Relaxed surfaces of WZnRh2 (I4/mmm)

Miller indices refer to the conventional cell with roughly a = 4.0 Å, c = 7.1 Å. A slab's termination, or an adsorbate's site, needn't be the most stable one. Unless it was free, the lattice is the bulk crystal's, which may come from another functional.

A (112) slab (8 Rh, 4 W and 4 Zn atoms), relaxed in r2SCAN:
16
Lattice="4.5785 0 0 0 5.5524 0 0 0 21.3628" pbc="T T F"
Zn 0.145 2.776 7.06
Rh 2.46 1.4 7.413
Rh 2.46 4.152 7.413
W 0.136 0 7.567
W 2.916 2.776 9.457
Zn 2.821 0 9.598
Rh 0.571 1.412 9.577
Rh 0.571 4.14 9.577
Rh 3.536 1.364 11.786
Zn 1.286 2.776 11.765
Rh 3.536 4.189 11.786
W 1.191 0 11.906
W 3.971 2.776 13.796
Rh 1.647 1.376 13.949
Rh 1.647 4.176 13.949
Zn 3.962 0 14.302

A (112) slab with H added as an adsorbate (1 H, 16 Rh, 8 W and 8 Zn atoms), relaxed in r2SCAN with the first 16 atoms held:
33
Lattice="4.5785 5.5524 0 -4.5785 5.5524 0 0 0 21.3628" pbc="T T F"
Zn 0.145 2.776 5.81
Zn 0.145 8.329 5.81
Rh -2.118 4.152 6.163
Rh 2.46 4.152 6.163
Rh -2.118 6.953 6.163
Rh 2.46 6.953 6.163
W -4.443 5.552 6.317
W 0.136 5.552 6.317
W -1.663 2.776 8.207
W -1.663 8.329 8.207
Rh 0.571 1.412 8.327
Rh 0.571 4.14 8.327
Zn -1.757 5.552 8.348
Zn 2.821 5.552 8.348
Rh 0.571 6.965 8.327
Rh 0.571 9.692 8.327
Rh -1.048 1.372 10.549
Zn 1.274 2.776 10.494
Rh -1.048 4.18 10.549
Rh -1.059 6.919 10.529
Zn 1.278 8.328 10.494
Rh -1.059 9.738 10.528
W 1.172 5.548 10.662
W -3.406 5.556 10.662
W -0.555 8.329 12.535
W -0.499 2.776 12.609
Rh -2.885 4.167 12.675
Rh 1.705 4.163 12.686
Rh -2.874 6.942 12.685
Rh 1.693 6.937 12.675
Zn 4.02 5.545 13.04
Zn -0.559 5.56 13.039
H -1.878 2.777 13.805

A (112) slab with H added as an adsorbate (1 H, 16 Rh, 8 W and 8 Zn atoms), relaxed in r2SCAN with the first 16 atoms held:
33
Lattice="4.5785 5.5524 0 -4.5785 5.5524 0 0 0 21.3628" pbc="T T F"
Zn 0.145 2.776 5.81
Zn 0.145 8.329 5.81
Rh -2.118 4.152 6.163
Rh 2.46 4.152 6.163
Rh -2.118 6.953 6.163
Rh 2.46 6.953 6.163
W -4.443 5.552 6.317
W 0.136 5.552 6.317
W -1.663 2.776 8.207
W -1.663 8.329 8.207
Rh 0.571 1.412 8.327
Rh 0.571 4.14 8.327
Zn -1.757 5.552 8.348
Zn 2.821 5.552 8.348
Rh 0.571 6.965 8.327
Rh 0.571 9.692 8.327
Rh -1.048 1.366 10.526
Zn 1.263 2.776 10.519
Rh -1.048 4.186 10.526
Rh -1.053 6.923 10.536
Zn 1.285 8.329 10.504
Rh -1.053 9.734 10.536
W -3.386 5.547 10.641
W 1.192 5.558 10.641
W -0.638 2.776 12.578
W -0.575 8.329 12.564
Rh -2.93 4.167 12.682
Rh 1.679 4.164 12.694
Rh -2.899 6.941 12.694
Rh 1.648 6.937 12.682
Zn -0.613 5.552 13.022
Zn 3.966 5.553 13.022
H 0.872 2.776 13.745

A (112) slab with CO added as an adsorbate (1 C, 1 O, 16 Rh, 8 W and 8 Zn atoms), relaxed in r2SCAN with the first 16 atoms held:
34
Lattice="4.5785 5.5524 0 -4.5785 5.5524 0 0 0 21.3628" pbc="T T F"
Zn 0.145 2.776 5.81
Zn 0.145 8.329 5.81
Rh -2.118 4.152 6.163
Rh 2.46 4.152 6.163
Rh -2.118 6.953 6.163
Rh 2.46 6.953 6.163
W -4.443 5.552 6.317
W 0.136 5.552 6.317
W -1.663 2.776 8.207
W -1.663 8.329 8.207
Rh 0.571 1.412 8.327
Rh 0.571 4.14 8.327
Zn -1.757 5.552 8.348
Zn 2.821 5.552 8.348
Rh 0.571 6.965 8.327
Rh 0.571 9.692 8.327
Rh -1.048 1.367 10.529
Zn 1.28 2.776 10.503
Rh -1.048 4.185 10.529
Rh -1.067 6.925 10.545
Zn 1.266 8.329 10.489
Rh -1.067 9.732 10.545
W -3.417 5.545 10.64
W 1.161 5.559 10.64
W -0.556 2.776 12.532
Rh -2.856 4.174 12.675
Rh 1.68 4.179 12.685
Rh -2.898 6.926 12.684
Rh 1.722 6.932 12.675
W -0.461 8.329 12.667
Zn -0.557 5.548 13.02
Zn 4.022 5.557 13.02
C -1.588 8.33 14.332
O -2.097 8.33 15.381

A (112) slab with CO added as an adsorbate (1 C, 1 O, 16 Rh, 8 W and 8 Zn atoms), relaxed in r2SCAN with the first 16 atoms held:
34
Lattice="4.5785 5.5524 0 -4.5785 5.5524 0 0 0 21.3628" pbc="T T F"
Zn 0.145 2.776 5.81
Zn 0.145 8.329 5.81
Rh -2.118 4.152 6.163
Rh 2.46 4.152 6.163
Rh -2.118 6.953 6.163
Rh 2.46 6.953 6.163
W -4.443 5.552 6.317
W 0.136 5.552 6.317
W -1.663 2.776 8.207
W -1.663 8.329 8.207
Rh 0.571 1.412 8.327
Rh 0.571 4.14 8.327
Zn -1.757 5.552 8.348
Zn 2.821 5.552 8.348
Rh 0.571 6.965 8.327
Rh 0.571 9.692 8.327
Rh -1.035 1.361 10.534
Zn 1.288 2.8 10.534
Rh -1.033 4.177 10.535
Rh -1.051 6.92 10.521
Zn 1.282 8.331 10.492
W -3.38 5.554 10.635
Rh -1.067 9.733 10.559
W 1.205 5.562 10.651
W -0.588 2.735 12.541
W -0.56 8.288 12.565
Rh -2.911 4.125 12.665
Rh -2.912 6.878 12.683
Rh 1.687 6.918 12.669
Rh 1.749 4.087 12.915
Zn -0.594 5.526 12.956
Zn 4.012 5.533 13.024
C 1.734 3.936 14.77
O 1.699 3.899 15.915

A (112) slab (16 Rh, 8 W and 8 Zn atoms), relaxed in HSE06+D4 with the first 16 atoms held:
32
Lattice="4.5785 5.5524 0 -4.5785 5.5524 0 0 0 21.3628" pbc="T T F"
Zn 0.145 2.776 5.81
Zn 0.145 8.329 5.81
Rh -2.118 4.152 6.163
Rh 2.46 4.152 6.163
Rh -2.118 6.953 6.163
Rh 2.46 6.953 6.163
W -4.443 5.552 6.317
W 0.136 5.552 6.317
W -1.663 2.776 8.207
W -1.663 8.329 8.207
Rh 0.571 1.412 8.327
Rh 0.571 4.14 8.327
Zn -1.757 5.552 8.348
Zn 2.821 5.552 8.348
Rh 0.571 6.965 8.327
Rh 0.571 9.692 8.327
Rh -1.062 1.361 10.485
Zn 1.27 2.776 10.461
Rh -1.062 4.192 10.485
Rh -1.062 6.913 10.485
Zn 1.27 8.329 10.461
Rh -1.062 9.744 10.485
W -3.406 5.552 10.628
W 1.173 5.552 10.628
W -0.62 2.776 12.455
W -0.62 8.329 12.455
Rh -2.941 4.168 12.615
Rh 1.638 4.168 12.615
Rh -2.941 6.937 12.615
Rh 1.638 6.937 12.615
Zn -0.628 5.552 12.972
Zn 3.951 5.552 12.972

A (112) slab with H added as an adsorbate (1 H, 16 Rh, 8 W and 8 Zn atoms), relaxed in HSE06+D4 with the first 16 atoms held:
33
Lattice="4.5785 5.5524 0 -4.5785 5.5524 0 0 0 21.3628" pbc="T T F"
Zn 0.145 2.776 5.81
Zn 0.145 8.329 5.81
Rh -2.118 4.152 6.163
Rh 2.46 4.152 6.163
Rh -2.118 6.953 6.163
Rh 2.46 6.953 6.163
W -4.443 5.552 6.317
W 0.136 5.552 6.317
W -1.663 2.776 8.207
W -1.663 8.329 8.207
Rh 0.571 1.412 8.327
Rh 0.571 4.14 8.327
Zn -1.757 5.552 8.348
Zn 2.821 5.552 8.348
Rh 0.571 6.965 8.327
Rh 0.571 9.692 8.327
Zn 1.265 2.776 10.442
Zn 1.265 8.328 10.438
Rh -1.062 1.368 10.499
Rh -1.063 4.184 10.499
Rh -1.072 6.914 10.48
Rh -1.072 9.743 10.479
W 1.158 5.546 10.63
W -3.421 5.559 10.63
W -0.56 8.329 12.449
W -0.511 2.776 12.518
Rh -2.893 4.154 12.588
Rh 1.703 4.153 12.602
Rh 1.686 6.95 12.589
Rh -2.876 6.951 12.602
Zn 4.011 5.549 12.978
Zn -0.568 5.555 12.977
H -1.894 2.777 13.713

A (112) slab with CO added as an adsorbate (1 C, 1 O, 16 Rh, 8 W and 8 Zn atoms), relaxed in HSE06+D4 with the first 16 atoms held:
34
Lattice="4.5785 5.5524 0 -4.5785 5.5524 0 0 0 21.3628" pbc="T T F"
Zn 0.145 2.776 5.81
Zn 0.145 8.329 5.81
Rh -2.118 4.152 6.163
Rh 2.46 4.152 6.163
Rh -2.118 6.953 6.163
Rh 2.46 6.953 6.163
W -4.443 5.552 6.317
W 0.136 5.552 6.317
W -1.663 2.776 8.207
W -1.663 8.329 8.207
Rh 0.571 1.412 8.327
Rh 0.571 4.14 8.327
Zn -1.757 5.552 8.348
Zn 2.821 5.552 8.348
Rh 0.571 6.965 8.327
Rh 0.571 9.692 8.327
Zn 1.259 8.329 10.429
Rh -1.061 1.364 10.478
Zn 1.271 2.776 10.452
Rh -1.061 4.189 10.478
Rh -1.084 6.92 10.495
Rh -1.084 9.737 10.495
W -3.431 5.545 10.609
W 1.147 5.559 10.609
W -0.565 2.776 12.442
Rh -2.86 4.163 12.59
Rh 1.676 4.17 12.615
Rh -2.902 6.936 12.614
Rh 1.719 6.942 12.59
W -0.454 8.329 12.557
Zn -0.565 5.55 12.952
Zn 4.014 5.555 12.952
C -1.684 8.33 14.149
O -2.229 8.33 15.177
